Relaxed structures: amorphous Si70Al30 oxynitride with 26% N

A learned potential made each cell by melting and quenching, and DFT then relaxed it at 0 K.

A cell of the glass, with its volume free (Al11N17O47Si28), relaxed in r2SCAN+rVV10:
103
Lattice="10.9436 0 0 0 10.9436 0 0 0 10.9436" pbc="T T T"
O 7.789 5.803 0.03
O 8.723 8.62 0.011
O 10.916 1.819 0.08
Al 4.146 8.667 0.354
O 5.441 7.134 0.519
O 5.508 9.714 0.509
Al 7.3 7.325 0.639
Si 4.214 6.069 0.802
O 5.936 1.332 0.866
Al 10.186 8.723 1.024
O 0.055 10.359 1.08
O 2.163 0.531 1.162
Si 0.541 1.026 1.393
O 1.504 6.459 1.411
O 1.889 3.623 1.482
O 9.951 7.03 1.538
N 3.036 8.974 1.908
O 7.322 8.129 2.175
Si 6.361 1.003 2.396
Si 0.113 6.311 2.4
Al 3.188 10.718 2.422
O 7.54 10.836 2.433
N 3.726 6.307 2.506
Si 2.442 7.518 2.508
O 10.82 4.763 2.694
N 0.398 1.891 2.845
Si 1.007 3.539 2.844
O 9.597 9.175 2.858
O 4.923 0.365 3.019
O 6.736 2.421 3.026
Si 7.916 9.345 2.998
O 5.828 4.829 3.332
N 0.926 7.561 3.389
O 2.747 0.636 3.936
Si 4.769 5.966 3.861
Si 10.871 8.861 3.981
Si 5.968 3.392 4.077
O 0.676 10.222 4.118
O 5.557 7.333 4.194
Al 0.998 0.949 4.326
N 4.424 2.669 4.334
N 1.733 3.967 4.363
Si 4.265 0.969 4.552
N 7.422 9.27 4.627
O 8.135 6.694 4.885
Si 3.271 3.704 5.036
O 7.318 1.034 5.088
Si 6.852 7.689 5.08
N 4.097 5.259 5.258
O 10.54 5.818 5.35
O 10.139 8.391 5.309
O 6.783 3.489 5.502
Si 9.522 6.955 5.726
Si 7.63 10.53 5.748
O 4.709 0.233 5.816
O 0.78 1.707 5.844
O 9.285 2.737 5.865
Al 1.017 5.015 5.852
Si 7.732 2.298 6.08
O 9.13 10.853 6.368
Si 10.649 2.495 6.712
N 6.446 7.566 6.717
N 3.054 3.551 6.756
O 2.113 6.016 6.849
Si 3.54 5.254 6.918
O 6.775 10.194 7.074
O 0.229 4.005 7.17
O 9.156 7.192 7.3
N 7.618 1.709 7.703
Si 6.013 8.912 7.673
Si 9.03 0.621 7.862
O 2.987 0.925 7.901
Si 7.637 7.112 7.878
O 4.504 9.164 8.038
Si 2.934 2.5 8.084
N 10.356 1.668 8.187
O 4.501 5.384 8.244
O 7.47 5.637 8.397
Al 3.793 10.585 8.718
Al 6.2 2.116 8.791
O 4.413 2.863 8.83
O 9.275 10.245 8.802
Al 0.124 4.348 8.96
N 7.122 8.393 8.976
N 1.659 2.868 9.289
O 5.296 0.579 9.385
O 1.065 0.009 9.532
Si 0.538 1.503 9.488
O 9.41 4.238 9.478
Si 4.963 4.331 9.471
N 6.541 3.702 9.678
Si 7.9 4.774 9.727
Si 8.177 9.514 9.709
N 1.163 5.439 9.959
O 3.216 9.753 10.201
O 7.538 10.869 10.343
Si 1.505 6.848 10.708
Si 6.009 0.102 10.78
Al 2.205 4.045 10.777
O 3.165 7.149 10.821
O 0.761 8.323 10.766
N 4.035 4.641 10.877
Al 1.594 10.017 10.886

A cell of the glass, with its volume free (Al12N16O46Si26), relaxed in r2SCAN+rVV10:
100
Lattice="10.7348 0 0 0 10.7348 0 0 0 10.7348" pbc="T T T"
N 2.857 5.054 0.12
N 6.681 0.329 0.528
Al 5.051 1.254 0.451
O 6.283 7.138 0.463
Al 2.621 6.868 0.825
Al 8.307 4.159 1.124
O 3.901 7.826 1.288
O 0.186 8.356 1.302
O 8.551 5.824 1.582
Si 2.633 4.398 1.704
Si 5.447 7.644 1.729
O 1.515 3.291 1.816
O 8.525 9.46 1.754
O 9.194 2.758 2.007
Si 7.14 10.3 1.951
O 4.629 1.487 2.112
N 6.849 3.639 2.159
O 4.105 4.135 2.285
O 2.164 5.899 2.417
Si 9.884 8.876 2.427
N 5.856 9.193 2.409
O 2.293 0.268 2.834
Al 0.036 3.202 2.775
Si 5.591 4.573 2.846
Si 7.809 2.427 2.948
N 5.507 6.34 2.913
O 7.419 0.858 2.98
O 10.447 4.924 3.039
Si 9.239 6.011 3.027
Si 3.664 1.013 3.24
O 9.555 7.571 3.341
O 10.518 10.112 3.262
Si 0.998 0.245 3.876
Si 5.357 9.506 4.038
N 0.55 1.924 4.112
Si 2.067 5.908 4.138
O 4.683 0.248 4.308
N 3.272 2.332 4.315
O 8.286 5.483 4.258
Si 4.803 6.869 4.411
O 8.282 2.83 4.463
N 5.601 3.998 4.55
O 1.631 4.41 4.564
N 4.151 8.419 4.629
O 3.581 5.842 4.725
O 1.443 7.264 4.677
O 6.844 9.474 4.657
Si 1.752 2.825 4.854
Si 4.644 2.777 5.122
Si 8.636 4.232 5.235
O 1.618 10.2 5.156
Al 2.331 8.63 5.371
O 6.001 6.568 5.494
O 10.113 4.269 5.805
Si 6.136 5.009 5.872
Al 7.387 9.558 6.228
O 7.525 4.44 6.437
O 1.754 2.776 6.587
O 7.603 0.593 6.743
N 4.707 2.222 6.682
O 8.293 8.296 6.911
O 4.966 4.866 6.988
O 5.676 9.731 6.967
Al 0.011 3.435 7.144
O 10.145 10.651 7.073
Al 5.816 0.834 7.228
O 1.761 8.552 7.26
Si 3.189 2.418 7.586
O 9.519 2.379 7.612
Si 9.012 0.887 7.657
Al 0.386 9.592 8.018
O 3.066 0.902 8.067
Si 4.491 5.9 8.094
N 2.913 6.363 8.246
O 5.57 7.186 8.212
Si 5.51 8.879 8.382
O 0.144 4.615 8.455
Si 8.516 8.058 8.497
Si 2.62 7.998 8.605
N 3.012 3.65 8.722
O 5.907 0.704 8.934
N 3.9 9.112 8.877
N 8.317 6.389 9.011
N 10.021 8.543 9.005
O 8.568 0.538 9.185
Al 1.766 5.105 9.199
N 7.056 9.008 9.164
O 1.472 10.136 9.293
Si 3.015 10.588 9.327
O 5.194 5.22 9.482
Si 9.586 5.306 9.48
Al 6.623 6.468 9.698
Si 7.154 10.676 9.728
Si 4.071 4.032 10.006
O 1.911 7.729 10.125
O 8.865 4.081 10.223
O 0.107 6.039 10.286
Al 0.119 7.849 10.408
O 3.603 0.461 10.64
O 4.972 2.909 10.594

A cell of the glass, with its volume free (Al11N17O47Si28), relaxed in r2SCAN+rVV10:
103
Lattice="10.891 0 0 0 10.891 0 0 0 10.891" pbc="T T T"
O 9.981 7.82 0.061
Si 6.777 4.144 0.216
Si 7.149 7.936 0.212
O 7.664 9.553 0.161
O 9.688 1.757 0.324
Si 4.434 8.897 0.287
Si 1.825 7.589 0.685
N 1.485 5.886 1.074
O 3.372 7.906 1.064
N 1.311 1.185 1.194
O 5.874 3.208 1.169
O 7.703 5.044 1.18
O 5.262 9.861 1.291
Si 10.756 5.233 1.422
Si 10.67 1.8 1.602
Si 10.216 8.041 1.695
O 0.922 8.327 1.815
N 0.07 3.6 1.919
O 4.297 5.349 1.932
N 7.362 7.678 1.857
O 3.387 2.935 2.009
Si 4.686 3.797 2.114
N 9.81 6.403 2.247
Al 7.792 9.515 2.152
Si 8.084 6.215 2.274
O 9.487 9.28 2.369
Al 2.639 1.433 2.481
Al 2.72 5.725 2.548
O 9.839 1.253 2.866
Si 5.152 10.289 2.865
O 3.961 0.445 2.988
N 6.816 10.608 3.265
Si 0.854 3.449 3.503
O 4.716 8.863 3.536
O 1.54 2.015 3.711
O 5.36 3.864 3.657
O 1.802 4.744 3.666
O 7.611 5.561 3.671
O 2.847 6.974 3.928
Al 9.648 1.864 4.431
Si 6.242 5.154 4.393
O 5.342 6.468 4.545
Si 4.312 7.69 4.505
N 10.477 3.429 4.653
Si 7.081 0.231 4.908
O 5.866 1.243 5.186
Al 5.306 2.843 5.263
Si 1.76 6.655 5.321
N 8.527 1.042 5.541
N 0.204 6.082 5.614
O 1.578 8.258 5.65
N 6.519 4.197 5.714
N 3.561 2.739 5.835
O 7.011 9.784 5.837
O 2.929 10.745 5.768
Si 10.791 4.44 5.932
O 4.047 8.317 5.97
O 2.837 5.634 6.058
O 8.476 7.642 6.286
Si 2.721 9.225 6.312
Si 3.306 1.216 6.64
Si 2.86 4.095 6.651
O 9.281 4.714 6.662
Al 9.757 6.63 6.772
Si 7.645 4.314 6.918
Si 8.017 9.049 6.874
N 1.133 3.866 7.029
Si 9.154 0.676 7.113
O 9.407 9.963 7.058
O 10.315 1.769 7.436
O 1.973 1.418 7.574
O 4.456 0.839 7.708
O 7.516 2.933 7.682
O 7.413 5.621 7.815
O 2.278 9.263 7.839
Si 0.824 2.455 7.934
O 3.888 4.15 7.928
O 7.267 9.08 8.319
O 5.027 6.553 8.434
O 10.152 6.777 8.448
O 8.34 0.712 8.611
Si 6.525 6.159 9.035
Al 7.252 2.051 9.089
Si 4.283 5.214 9.082
Al 4.392 0.62 9.433
Si 2.192 9.547 9.407
Al 7.361 10.339 9.486
N 0.796 2.839 9.668
O 1.248 10.858 9.687
O 6.167 0.813 9.761
O 2.875 5.405 9.823
N 5.781 4.838 9.931
Si 9.538 6.635 9.909
N 7.807 6.841 9.977
N 3.752 9.852 9.996
O 1.595 8.178 10.092
O 3.256 1.711 10.194
O 7.918 3.255 10.247
Al 1.381 4.691 10.279
Al 9.808 3.252 10.377
Si 1.697 1.368 10.455
N 10.286 5.089 10.561
O 5.605 7.913 10.609

A cell of the glass, with its volume free (Al11N15O46Si26), relaxed in r2SCAN+rVV10:
98
Lattice="10.5428 0 0 0 10.5428 0 0 0 10.5428" pbc="T T T"
Si 4.845 0.62 0.19
O 7.773 9.746 0.299
N 3.689 1.727 0.432
O 9.109 4.859 0.511
O 0.864 6.128 0.512
Si 3.248 8.627 0.479
O 10.326 10.352 0.519
O 3.819 7.108 0.561
O 6.973 2.717 0.969
O 5.994 5.526 0.996
O 5.705 0.327 1.655
Al 0.684 9.524 1.746
Si 7.036 9.856 1.742
Si 3.267 2.525 1.794
O 2.583 9.259 1.805
O 1.709 2.943 2.008
Al 6.123 4.066 1.961
Si 9.292 4.271 2.019
N 9.654 2.592 2.137
Si 0.752 6.399 2.12
N 4.146 3.976 2.213
N 0.027 7.92 2.403
O 6.642 8.514 2.483
O 7.962 0.334 2.657
O 1.067 0.449 2.713
Al 7.957 2.214 2.682
O 7.804 4.224 2.74
Si 0.576 2.044 2.758
O 10.382 5.21 2.768
O 3.489 1.411 3.093
Si 3.549 5.234 3.094
N 2.279 6.344 3.078
O 6.213 2.508 3.334
Al 2.824 10.236 3.315
Al 5.119 0.914 3.524
O 4.558 9.765 3.715
Si 9.864 7.955 3.994
Al 5.909 8.661 4.107
O 4.578 5.536 4.291
O 2.144 9.042 4.339
O 9.758 9.527 4.348
O 0.611 2.328 4.36
O 8.562 7.061 4.392
Al 8.391 10.534 4.435
Si 2.008 7.47 4.501
O 8.168 1.796 4.626
O 0.473 7.224 4.92
Si 6.645 2.299 5.029
N 7.03 9.671 5.131
O 5.434 1.31 5.218
N 5.778 7.466 5.634
Si 4.557 6.309 5.762
N 2.95 6.949 5.821
Si 0.828 2.065 5.911
O 6.709 3.564 6.024
Al 8.446 6.491 6.032
O 2.346 1.533 6.167
Si 6.772 8.696 6.441
O 9.833 5.584 6.536
O 10.269 1.107 6.602
O 0.827 3.494 6.69
O 4.543 5.18 6.972
N 8.153 7.952 7.156
O 7.325 1.221 7.277
Si 2.275 7.247 7.338
Si 10.258 4.358 7.431
O 7.442 5.517 7.411
O 4.584 1.263 7.537
O 8.936 3.264 7.495
Si 7.392 3.905 7.454
Si 3.055 1.644 7.624
N 1.022 8.378 7.65
Al 9.012 1.264 7.764
N 5.927 9.472 7.76
Si 5.98 0.608 7.959
O 3.025 3.193 8.145
Al 9.737 8.315 8.115
O 3.439 8.362 8.146
Si 3.54 4.729 8.212
O 2.33 5.852 8.155
O 2.282 0.411 8.458
Si 2.047 9.368 8.591
O 9.344 10.072 8.613
Al 7.582 6.88 8.654
O 6.85 3.499 8.923
Si 5.053 8.604 8.895
O 0.052 4.687 8.963
N 5.852 7.172 9.303
N 9.26 7.055 9.402
N 6.081 1.022 9.619
O 4.285 4.954 9.621
O 8.657 1.57 9.692
Si 7.114 2.28 9.973
Si 10.092 5.771 10.1
O 1.877 8.839 10.121
N 4.462 9.531 10.231
Si 9.049 10.5 10.174
Si 5.033 6.157 10.434
